Relaxed crystal structures

CeTh3O8 (Pm-3m), relaxed in r2SCAN:
{"group": "Pm-3m", "cell": {"a": 5.564}, "sites": [["Ce", "1a", 0, 0, 0], ["Th", "3c", 0, 0.5, 0.5], ["O", "8g", 0.2479, 0.2479, 0.2479]]}

CeAg2O3 (C2/m), relaxed in r2SCAN:
{"group": "C2/m", "cell": {"a": 6.198, "b": 10.712, "c": 6.678, "beta": 109.11}, "sites": [["Ce", "4g", 0, 0.1666, 0], ["Ag", "2b", 0, 0.5, 0], ["Ag", "2c", 0, 0, 0.5], ["Ag", "4h", 0, 0.3138, 0.5], ["O", "4i", 0.9378, 0, 0.1797], ["O", "8j", 0.8776, 0.3158, 0.176]]}

CeTe3O8 (Ia-3), relaxed in r2SCAN:
{"group": "Ia-3", "cell": {"a": 11.753}, "sites": [["Ce", "8a", 0, 0, 0], ["Te", "24d", 0.1947, 0, 0.25], ["O", "48e", 0.4281, 0.148, 0.4039], ["O", "16c", 0.1539, 0.1539, 0.1539]]}

CeTe2O6 (P21/c), relaxed in r2SCAN:
{"group": "P2_1/n", "cell": {"a": 8.402, "b": 10.484, "c": 7.242, "beta": 118.05}, "sites": [["Ce", "4e", 0.3111, 0.0975, 0.0255], ["Te", "4e", 0.805, 0.0607, 0.4602], ["Te", "4e", 0.9138, 0.2372, 1.0347], ["O", "4e", 0.5911, 0.0169, 0.1938], ["O", "4e", 0.132, 0.1477, 0.1892], ["O", "4e", 0.7639, 0.0961, 0.9111], ["O", "4e", 0.0916, 0.0471, 0.673], ["O", "4e", 0.3496, 0.281, 0.8732], ["O", "4e", -0.0188, 0.272, -0.1763]]}

Tl2CeO3 (C2/m), relaxed in r2SCAN:
{"group": "C2/m", "cell": {"a": 6.348, "b": 10.89, "c": 6.784, "beta": 107.13}, "sites": [["Ce", "4g", 0, 0.1665, 0], ["Tl", "2b", 0, 0.5, 0], ["Tl", "2c", 0, 0, 0.5], ["Tl", "4h", 0, 0.6596, 0.5], ["O", "4i", 0.1607, 0, 0.1775], ["O", "8j", 0.2684, 0.2978, 0.1948]]}

Sr4CeO6 (R-3c), relaxed in r2SCAN:
{"group": "R-3c", "cell": {"a": 10.198, "c": 12.305}, "sites": [["Sr", "6a", 0, 0, 0.25], ["Ce", "6b", 0, 0, 0], ["Sr", "18e", 0.3511, 0, 0.25], ["O", "36f", 0.1913, 0.0311, 0.1079]]}
